Relaxed structures: Cmc21 Ca3Ti2O7(100) on Cmcm Gd3NbO7(010)

2 cells of Ca3Ti2O7(100) on 1 of Gd3NbO7(010), with [01-1] along [100]; the film is strained by −1.9% and −3.1% in the plane and +2.4% along its normal. The learned potential PET-MAD placed the film on the substrate, for up to three pairs of terminations. DFT then relaxed up to 6 Å on each side of the interface, with the rest of the substrate held and the rest of the film rigid, and the same atoms of each slab alone.

The interface (24 Ca, 24 Gd, 8 Nb, 112 O and 16 Ti atoms), relaxed in r2SCAN+rVV10:
184
Lattice="7.4295 0 0 0 7.5122 0 0 0 56" pbc="T T F"
O 7.335 5.635 7.317
Gd 1.547 5.61 8.577
Gd 5.756 5.65 8.646
O 3.644 5.625 9.346
O 1.539 0.115 9.576
O 1.534 3.604 9.596
O 5.805 3.636 9.633
O 5.791 0.143 9.676
O 7.403 5.635 10.224
Nb 7.361 0.064 10.771
Nb 7.415 3.691 10.76
Gd 3.456 7.41 10.849
Gd 3.731 3.886 10.893
O 7.427 1.883 11.535
O 3.72 1.876 11.945
O 1.549 7.329 12.135
O 1.428 4.003 12.165
O 5.974 3.968 12.187
O 3.734 5.658 12.202
O 6.204 7.237 12.282
Gd 1.722 1.889 13.24
Gd 5.713 1.872 13.239
Gd 5.481 5.612 13.622
Gd 1.943 5.657 13.594
O 0 1.878 14.614
O 2.255 0.239 14.743
O 5.174 0.239 14.743
O 2.255 3.517 14.743
O 5.174 3.517 14.743
O 0 5.634 14.681
O 3.715 5.634 15.35
Gd 0 0 16.047
Nb 3.715 0 16.047
Gd 0 3.756 16.047
Nb 3.715 3.756 16.047
O 3.715 1.878 16.745
O 0 1.878 17.413
O 2.255 3.995 17.352
O 5.174 3.995 17.352
O 2.255 7.274 17.352
O 5.174 7.274 17.352
O 0 5.634 17.48
Gd 1.99 1.878 18.492
Gd 5.439 1.878 18.492
Gd 1.725 5.634 18.874
Gd 5.705 5.634 18.874
O 3.715 1.878 19.885
O 1.46 0.239 20.014
O 5.97 0.239 20.014
O 1.46 3.517 20.014
O 5.97 3.517 20.014
O 3.715 5.634 19.953
O 0 5.634 20.621
Nb 0 0 21.319
Gd 3.715 0 21.319
Nb 0 3.756 21.319
Gd 3.715 3.756 21.319
O 0 1.878 22.016
O 1.46 3.995 22.623
O 5.97 3.995 22.623
O 1.46 7.274 22.623
O 5.97 7.274 22.623
O 3.715 1.878 22.684
O 3.715 5.634 22.752
Gd 1.763 1.883 23.732
Gd 5.655 1.867 23.773
Gd 5.423 5.616 24.178
Gd 2.003 5.663 24.166
O 0.015 1.831 25.12
O 2.407 0.264 25.195
O 5.222 0.194 25.271
O 2.194 3.552 25.268
O 5.175 3.513 25.357
O 0.003 5.638 25.383
O 3.701 5.627 25.903
Gd 0.191 3.62 26.409
Gd 7.205 0.1 26.489
Nb 3.709 3.821 26.725
Nb 3.662 7.475 26.685
O 3.697 1.884 27.168
O 2.121 7.321 27.816
O 7.363 1.894 27.872
O 2.08 3.874 27.868
O 5.273 7.383 27.853
O 5.026 4.01 28.065
Gd 1.924 1.828 28.873
Gd 5.398 1.949 28.892
O 3.663 1.596 30.032
O 1.255 1.873 31.091
O 5.863 2.28 31.166
O 1.76 5.914 31.242
Ca 3.833 3.655 31.319
O 5.34 5.571 31.259
Ca 3.659 7.301 31.294
Ca 0.042 3.841 31.427
Ca 0.014 7.457 31.409
O 3.62 1.583 32.824
O 2.154 3.826 32.884
O 5.863 0.101 32.968
Ti 5.507 1.95 33.119
Ti 1.764 1.961 33.126
O 7.326 5.323 33.093
Ti 1.772 5.699 33.135
Ti 5.466 5.691 33.129
O 1.361 0.1 33.327
O 5.056 3.831 33.356
O 3.607 6.126 33.374
O 7.342 2.39 33.451
Ca 3.515 0.19 35.093
Ca 7.209 0.197 35.089
O 5.286 1.706 35.082
O 2.068 2.113 35.06
Ca 3.512 3.948 35.105
Ca 7.195 3.989 35.129
O 1.617 5.442 35.112
O 5.711 5.903 35.124
O 1.398 0.093 36.802
O 7.334 2.352 36.795
O 5.113 3.849 36.802
O 3.619 6.109 36.795
Ti 1.765 1.945 37.053
Ti 5.493 1.944 37.056
Ti 1.778 5.7 37.056
Ti 5.48 5.702 37.053
O 5.836 0.095 37.252
O 3.618 1.618 37.268
O 2.122 3.851 37.252
O 7.333 5.374 37.268
Ca 7.422 3.697 38.848
Ca 3.708 7.453 38.848
Ca 3.77 3.739 38.851
Ca 0.055 7.495 38.851
O 1.506 1.824 39.006
O 5.631 2.22 39.011
O 5.22 5.58 39.006
O 1.916 5.976 39.011
O 3.773 0.345 41.111
O 3.362 3.703 41.114
O 0.059 4.101 41.111
O 7.076 7.459 41.114
Ca 5.567 1.817 41.275
Ca 1.914 1.86 41.27
Ca 1.852 5.573 41.275
Ca 5.629 5.616 41.27
O 0.266 1.974 42.866
O 5.476 3.496 42.854
O 3.981 5.73 42.866
O 1.762 7.252 42.854
Ti 3.636 0.065 43.065
Ti 7.337 0.066 43.068
Ti 3.622 3.822 43.068
Ti 7.351 3.821 43.065
O 5.478 0.475 43.327
O 3.256 1.972 43.32
O 1.763 4.231 43.327
O 6.971 5.728 43.32
O 0.178 0.252 45.017
Ca 1.645 2.064 45.01
Ca 5.36 2.083 45.012
O 7.167 3.574 45.017
O 3.893 4.008 45.017
Ca 1.646 5.839 45.012
Ca 5.36 5.821 45.01
O 3.452 7.33 45.017
O 5.472 0.517 46.748
O 1.758 4.273 46.748
O 3.202 1.972 46.756
O 6.917 5.728 46.756
Ti 3.632 0.064 46.998
Ti 7.348 0.071 46.997
Ti 3.633 3.828 46.997
Ti 7.346 3.82 46.998
O 0.311 1.97 47.174
O 5.473 3.429 47.175
O 4.026 5.726 47.174
O 1.758 7.185 47.175
Ca 5.549 1.769 48.729
Ca 1.954 1.888 48.736
Ca 1.834 5.525 48.729
Ca 5.668 5.645 48.736
O 3.736 0.344 48.905
O 3.367 3.73 48.905
O 0.022 4.1 48.905
O 7.081 7.486 48.905

The strained slab of Cmc21 Ca3Ti2O7(100) alone (24 Ca, 56 O and 16 Ti atoms), relaxed in r2SCAN+rVV10:
96
Lattice="7.4295 0 0 0 7.5122 0 0 0 30.72" pbc="T T F"
O 1.511 1.87 6.506
O 5.586 2.233 6.506
O 5.226 5.626 6.506
O 1.871 5.989 6.506
Ca 0.086 0.043 6.677
Ca 7.394 3.674 6.686
Ca 3.801 3.799 6.677
Ca 3.68 7.43 6.686
O 5.892 0.11 8.249
O 2.177 3.866 8.249
O 3.611 1.553 8.25
O 7.326 5.309 8.25
Ti 1.77 1.978 8.419
Ti 5.476 1.966 8.419
Ti 1.761 5.722 8.419
Ti 5.484 5.734 8.419
O 1.336 0.111 8.655
O 7.324 2.416 8.664
O 5.051 3.868 8.655
O 3.61 6.172 8.664
Ca 3.486 0.229 10.405
Ca 7.207 0.218 10.406
O 5.3 1.722 10.396
O 2.023 2.151 10.395
Ca 3.492 3.974 10.406
Ca 7.201 3.985 10.405
O 1.586 5.479 10.396
O 5.738 5.908 10.395
O 1.391 0.115 12.102
O 7.327 2.374 12.094
O 5.106 3.871 12.102
O 3.612 6.13 12.094
Ti 1.758 1.967 12.353
Ti 5.486 1.965 12.355
Ti 1.771 5.721 12.355
Ti 5.472 5.723 12.353
O 5.829 0.117 12.552
O 3.611 1.64 12.568
O 2.114 3.873 12.552
O 7.326 5.396 12.568
Ca 7.415 3.718 14.148
Ca 3.7 7.474 14.148
Ca 0.048 0.005 14.151
Ca 3.762 3.761 14.151
O 1.498 1.845 14.306
O 5.623 2.241 14.31
O 5.213 5.601 14.306
O 1.909 5.997 14.31
O 3.766 0.366 16.41
O 3.354 3.725 16.414
O 0.051 4.122 16.41
O 7.069 7.481 16.414
Ca 5.559 1.839 16.574
Ca 1.907 1.882 16.57
Ca 1.844 5.595 16.574
Ca 5.622 5.638 16.57
O 0.259 1.995 18.166
O 5.469 3.517 18.153
O 3.974 5.751 18.166
O 1.754 7.273 18.153
Ti 3.628 0.086 18.364
Ti 7.33 0.087 18.367
Ti 3.615 3.843 18.367
Ti 7.343 3.842 18.364
O 5.47 0.497 18.627
O 3.249 1.993 18.619
O 1.755 4.253 18.627
O 6.964 5.749 18.619
O 0.171 0.273 20.317
Ca 1.638 2.086 20.31
Ca 5.353 2.105 20.312
O 7.159 3.596 20.317
O 3.885 4.029 20.317
Ca 5.353 5.842 20.31
Ca 1.638 5.861 20.312
O 3.444 7.352 20.317
O 5.465 0.539 22.048
O 1.75 4.295 22.048
O 3.195 1.993 22.056
O 6.91 5.749 22.056
Ti 3.624 0.085 22.298
Ti 7.34 0.093 22.297
Ti 3.625 3.849 22.297
Ti 7.339 3.841 22.298
O 0.304 1.991 22.473
O 5.465 3.45 22.475
O 4.018 5.747 22.473
O 1.751 7.206 22.475
Ca 5.541 1.79 24.028
Ca 1.946 1.91 24.036
Ca 1.827 5.546 24.028
Ca 5.661 5.666 24.036
O 3.729 0.365 24.205
O 3.359 3.751 24.204
O 0.014 4.121 24.205
O 7.074 7.507 24.204
